Relaxed structures: Pm-3m PrMg(100) on F-43m BeSe(110)

6 cells of PrMg(100) on 5 of BeSe(110), with [012] along [1-11]; the film is strained by +4.2% and −1.7% in the plane and −2.3% along its normal. The learned potential PET-MAD placed the film on the substrate, for up to three pairs of terminations. DFT then relaxed up to 6 Å on each side of the interface, with the rest of the substrate held and the rest of the film rigid, and the same atoms of each slab alone.

The interface (50 Be, 18 Mg, 18 Pr and 50 Se atoms), relaxed in r2SCAN+rVV10:
136
Lattice="-7.291 5.1555 0 -3.6455 -10.311 0 0 0 43.2" pbc="T T F"
Se -3.643 -9.103 7.204
Se -7.289 -3.948 7.204
Se -3.643 -3.948 7.204
Se -7.289 1.208 7.204
Se -3.643 1.208 7.204
Be -5.466 -8.102 7.752
Be -9.112 -2.946 7.752
Be -5.466 -2.946 7.752
Be -1.821 -2.946 7.752
Be -5.466 2.209 7.752
Be -3.643 -10.3 9.082
Se -9.112 -6.44 9.144
Se -5.467 -6.44 9.144
Be -7.288 -5.144 9.082
Be -3.643 -5.144 9.082
Se -9.112 -1.284 9.144
Se -5.467 -1.284 9.144
Se -1.821 -1.284 9.144
Be -7.288 0.011 9.082
Be -3.643 0.011 9.082
Se -3.645 -9.031 10.951
Be -5.467 -7.738 10.973
Se -7.29 -3.875 10.951
Se -3.645 -3.875 10.951
Be -9.112 -2.582 10.973
Be -5.467 -2.582 10.973
Be -1.821 -2.582 10.973
Se -7.29 1.28 10.951
Se -3.645 1.28 10.951
Be -5.467 2.573 10.973
Se -5.468 -6.444 12.773
Be -7.291 -5.155 12.773
Be -3.646 -5.156 12.773
Se -9.114 -1.289 12.773
Se -5.468 -1.289 12.773
Se -1.823 -1.289 12.773
Be -7.291 0 12.773
Be -3.646 0 12.773
Be 0 0 12.773
Se -5.468 3.867 12.773
Se -3.646 -9.022 14.595
Be -5.468 -7.733 14.595
Se -7.291 -3.867 14.595
Se -3.646 -3.867 14.595
Be -9.114 -2.578 14.595
Be -5.468 -2.578 14.595
Be -1.823 -2.578 14.595
Se -7.291 1.289 14.595
Se -3.646 1.289 14.595
Be -5.468 2.578 14.595
Se -5.468 -6.444 16.418
Be -7.291 -5.155 16.418
Be -3.646 -5.156 16.418
Se -9.114 -1.289 16.418
Se -5.468 -1.289 16.418
Se -1.823 -1.289 16.418
Be -7.291 0 16.418
Be -3.646 0 16.418
Be 0 0 16.418
Se -5.468 3.867 16.418
Se -3.646 -9.022 18.241
Be -5.468 -7.733 18.241
Se -7.291 -3.867 18.241
Se -3.646 -3.867 18.241
Be -9.114 -2.578 18.241
Be -5.468 -2.578 18.241
Be -1.823 -2.578 18.241
Se -7.291 1.289 18.241
Se -3.646 1.289 18.241
Be -5.468 2.578 18.241
Se -9.117 -6.426 20.026
Be -3.639 -0.022 20.01
Be -3.643 -10.287 20.099
Se -5.465 -6.439 20.064
Be -3.642 -5.157 20.073
Be -7.288 -5.144 20.085
Se -9.117 -1.3 20.071
Se -5.468 -1.3 20.062
Se -1.814 -1.287 20.057
Be -7.301 -0.018 20.058
Se -3.624 1.318 21.798
Be -5.493 2.534 21.768
Be -5.419 -7.711 21.887
Se -7.293 -3.867 21.937
Se -3.649 -3.898 21.915
Be -9.087 -2.561 21.916
Be -5.463 -2.626 21.866
Be -1.866 -2.594 21.859
Se -7.311 1.296 21.873
Se -3.632 -9.019 21.994
Be -3.644 -0.342 23.117
Se -5.465 3.791 23.521
Se -5.469 -6.47 23.735
Se -5.461 -1.316 23.699
Se -1.856 -1.337 23.735
Be -7.175 0.059 23.689
Be -7.403 -5.152 23.779
Be -3.656 -5.182 23.794
Se -9.064 -1.254 23.765
Be -7.268 5.032 23.821
Pr -3.535 -8.048 25.788
Pr -1.874 -3.637 25.781
Pr -3.728 0.114 26.038
Pr -7.143 -1.677 26.195
Pr -5.485 -4.9 26.285
Pr -5.449 3.776 26.336
Mg -0.99 -0.579 27.915
Mg -6.312 -7.623 28.026
Mg -6.41 1.043 27.966
Mg -4.392 -2.362 28.06
Mg -2.664 -5.868 28.154
Mg -8.296 -3.989 28.18
Pr -1.755 -3.202 29.837
Pr -3.67 -8.43 29.92
Pr -5.472 -4.939 29.923
Pr -3.7 0.235 29.898
Pr -5.471 3.631 29.937
Pr -7.207 -1.5 29.954
Mg -6.366 -7.526 31.798
Mg -2.721 -5.808 31.798
Mg -8.189 -4.089 31.798
Mg -4.543 -2.37 31.798
Mg -0.898 -0.652 31.798
Mg -6.366 1.066 31.798
Pr -3.63 -8.385 33.784
Pr -5.453 -4.948 33.784
Pr -1.807 -3.23 33.784
Pr -7.276 -1.511 33.784
Pr -3.63 0.207 33.784
Pr -5.453 3.644 33.784
Mg -6.358 -7.529 35.78
Mg -2.713 -5.81 35.78
Mg -8.181 -4.091 35.78
Mg -4.535 -2.373 35.78
Mg -0.89 -0.654 35.78
Mg -6.358 1.064 35.78

The strained slab of Pm-3m PrMg(100) alone (18 Mg and 18 Pr atoms), relaxed in r2SCAN+rVV10:
36
Lattice="-7.291 5.1555 0 -3.6455 -10.311 0 0 0 23.04" pbc="T T F"
Pr -3.612 -8.335 6.779
Pr -5.435 -4.898 6.779
Pr -1.789 -3.179 6.779
Pr -7.257 -1.461 6.779
Pr -3.612 0.258 6.779
Pr -5.435 3.695 6.779
Mg -6.346 -7.476 8.595
Mg -2.701 -5.757 8.595
Mg -8.169 -4.038 8.595
Mg -4.523 -2.32 8.595
Mg -0.878 -0.602 8.595
Mg -6.346 1.117 8.595
Pr -3.612 -8.334 10.483
Pr -5.435 -4.897 10.483
Pr -1.789 -3.179 10.483
Pr -7.258 -1.46 10.483
Pr -3.612 0.258 10.483
Pr -5.435 3.695 10.483
Mg -6.346 -7.475 12.408
Mg -2.701 -5.756 12.408
Mg -8.169 -4.038 12.408
Mg -4.524 -2.319 12.408
Mg -0.878 -0.601 12.408
Mg -6.346 1.118 12.408
Pr -3.611 -8.334 14.394
Pr -5.433 -4.897 14.394
Pr -1.788 -3.179 14.394
Pr -7.256 -1.46 14.394
Pr -3.611 0.258 14.394
Pr -5.433 3.695 14.394
Mg -6.339 -7.477 16.391
Mg -2.693 -5.759 16.391
Mg -8.161 -4.04 16.391
Mg -4.516 -2.322 16.391
Mg -0.87 -0.603 16.391
Mg -6.339 1.115 16.391

The interface (50 Be, 18 Mg, 18 Pr and 50 Se atoms), relaxed in r2SCAN+rVV10:
136
Lattice="-7.291 5.1555 0 -3.6455 -10.311 0 0 0 40.96" pbc="T T F"
Se -3.643 -9.103 6.689
Se -7.289 -3.948 6.689
Se -3.643 -3.948 6.689
Se -7.289 1.208 6.689
Se -3.643 1.208 6.689
Be -5.466 -8.102 7.237
Be -9.112 -2.946 7.237
Be -5.466 -2.946 7.237
Be -1.821 -2.946 7.237
Be -5.466 2.209 7.237
Be -3.643 -10.3 8.567
Se -9.112 -6.44 8.629
Se -5.467 -6.44 8.629
Be -7.288 -5.144 8.567
Be -3.643 -5.144 8.567
Se -9.112 -1.284 8.629
Se -5.467 -1.284 8.629
Se -1.821 -1.284 8.629
Be -7.288 0.011 8.567
Be -3.643 0.011 8.567
Se -3.645 -9.031 10.436
Se -7.29 -3.875 10.436
Se -3.645 -3.875 10.436
Se -7.29 1.28 10.436
Se -3.645 1.28 10.436
Be -5.467 -7.738 10.458
Be -9.112 -2.582 10.458
Be -5.467 -2.582 10.458
Be -1.821 -2.582 10.458
Be -5.467 2.573 10.458
Se -5.468 -6.444 12.258
Be -7.291 -5.155 12.258
Be -3.646 -5.156 12.258
Se -9.114 -1.289 12.258
Se -5.468 -1.289 12.258
Se -1.823 -1.289 12.258
Be -7.291 0 12.258
Be -3.646 0 12.258
Be 0 0 12.258
Se -5.468 3.867 12.258
Se -3.646 -9.022 14.08
Be -5.468 -7.733 14.08
Se -7.291 -3.867 14.08
Se -3.646 -3.867 14.08
Be -9.114 -2.578 14.08
Be -5.468 -2.578 14.08
Be -1.823 -2.578 14.08
Se -7.291 1.289 14.08
Se -3.646 1.289 14.08
Be -5.468 2.578 14.08
Se -5.468 -6.444 15.903
Be -7.291 -5.155 15.903
Be -3.646 -5.156 15.903
Se -9.114 -1.289 15.903
Se -5.468 -1.289 15.903
Se -1.823 -1.289 15.903
Be -7.291 0 15.903
Be -3.646 0 15.903
Be 0 0 15.903
Se -5.468 3.867 15.903
Se -3.646 -9.022 17.726
Be -5.468 -7.733 17.726
Se -7.291 -3.867 17.726
Se -3.646 -3.867 17.726
Be -9.114 -2.578 17.726
Be -5.468 -2.578 17.726
Be -1.823 -2.578 17.726
Se -7.291 1.289 17.726
Se -3.646 1.289 17.726
Be -5.468 2.578 17.726
Se -5.464 -6.43 19.488
Se -1.822 -1.276 19.524
Be -3.659 0 19.539
Be -7.285 5.15 19.546
Be -7.292 -5.156 19.558
Be -3.639 -5.153 19.551
Se -9.116 -1.289 19.553
Se -5.47 -1.286 19.553
Be -7.295 0.002 19.568
Se -5.474 3.867 19.555
Be -5.452 -7.756 21.247
Be -9.124 -2.62 21.342
Be -1.826 -2.589 21.292
Se -3.665 1.323 21.333
Se -3.655 -9.052 21.382
Se -3.619 -3.851 21.379
Se -7.279 -3.84 21.392
Be -5.441 -2.565 21.372
Se -7.307 1.265 21.434
Be -5.505 2.588 21.389
Se -5.415 -6.372 22.925
Se -1.898 -1.285 23.143
Se -9.11 -1.398 23.2
Se -5.393 -1.264 23.247
Be -3.726 0.174 23.219
Se -5.501 3.886 23.229
Be -7.246 -5.066 23.294
Be -3.462 -5.046 23.264
Be -7.282 -0.081 23.314
Be -0.068 -0.001 23.261
Mg -7.179 -7.484 24.599
Mg -8.389 1.821 24.633
Mg -6.991 -2.746 24.691
Mg -3.28 -8.33 25.022
Mg -4.976 -5.406 25.288
Mg -2.203 0.294 25.281
Pr -5.535 0.66 26.11
Pr -3.829 -2.532 26.171
Pr -9.101 -0.722 26.353
Pr -6.78 4.19 26.355
Pr -7.432 -4.668 26.97
Pr -5.648 -7.746 27.385
Mg -8.3 1.805 28.347
Mg -6.408 -1.83 28.379
Mg -2.65 -0.345 28.38
Mg -4.423 -5.023 28.488
Mg -10.034 -3.451 28.508
Mg -4.815 3.217 28.75
Pr -5.502 -7.812 30.488
Pr -7.325 -4.375 30.488
Pr -3.679 -2.656 30.488
Pr -9.148 -0.938 30.488
Pr -5.502 0.78 30.488
Pr -7.325 4.217 30.488
Mg -8.232 -6.953 32.439
Mg -4.586 -5.235 32.439
Mg -10.055 -3.516 32.439
Mg -6.409 -1.798 32.439
Mg -2.764 -0.079 32.439
Mg -8.232 1.639 32.439
Pr -5.499 -7.816 34.282
Pr -7.322 -4.379 34.282
Pr -3.677 -2.661 34.282
Pr -9.145 -0.942 34.282
Pr -5.499 0.776 34.282
Pr -7.322 4.213 34.282

The strained slab of Pm-3m PrMg(100) alone (18 Mg and 18 Pr atoms), relaxed in r2SCAN+rVV10:
36
Lattice="-7.291 5.1555 0 -3.6455 -10.311 0 0 0 23.04" pbc="T T F"
Mg -8.154 -6.978 6.733
Mg -4.55 -5.27 6.736
Mg -10.065 -3.49 6.731
Mg -6.371 -1.763 6.73
Mg -2.702 -0.036 6.737
Mg -8.157 1.626 6.736
Pr -7.287 -4.362 8.718
Pr -3.629 -2.652 8.713
Pr -9.101 -0.932 8.736
Pr -5.444 0.781 8.742
Pr -7.264 4.219 8.725
Pr -5.456 -7.805 8.751
Mg -8.189 -6.938 10.67
Mg -4.551 -5.217 10.664
Mg -10.009 -3.516 10.669
Mg -6.361 -1.8 10.664
Mg -2.709 -0.085 10.667
Mg -8.192 1.652 10.663
Pr -5.456 -7.805 12.598
Pr -7.279 -4.368 12.598
Pr -3.633 -2.649 12.598
Pr -9.101 -0.931 12.598
Pr -5.456 0.788 12.598
Pr -7.279 4.225 12.598
Mg -8.185 -6.946 14.549
Mg -4.54 -5.228 14.549
Mg -10.008 -3.509 14.549
Mg -6.363 -1.791 14.549
Mg -2.717 -0.072 14.549
Mg -8.185 1.646 14.549
Pr -5.453 -7.809 16.392
Pr -7.276 -4.372 16.392
Pr -3.63 -2.653 16.392
Pr -9.098 -0.935 16.392
Pr -5.453 0.784 16.392
Pr -7.276 4.221 16.392
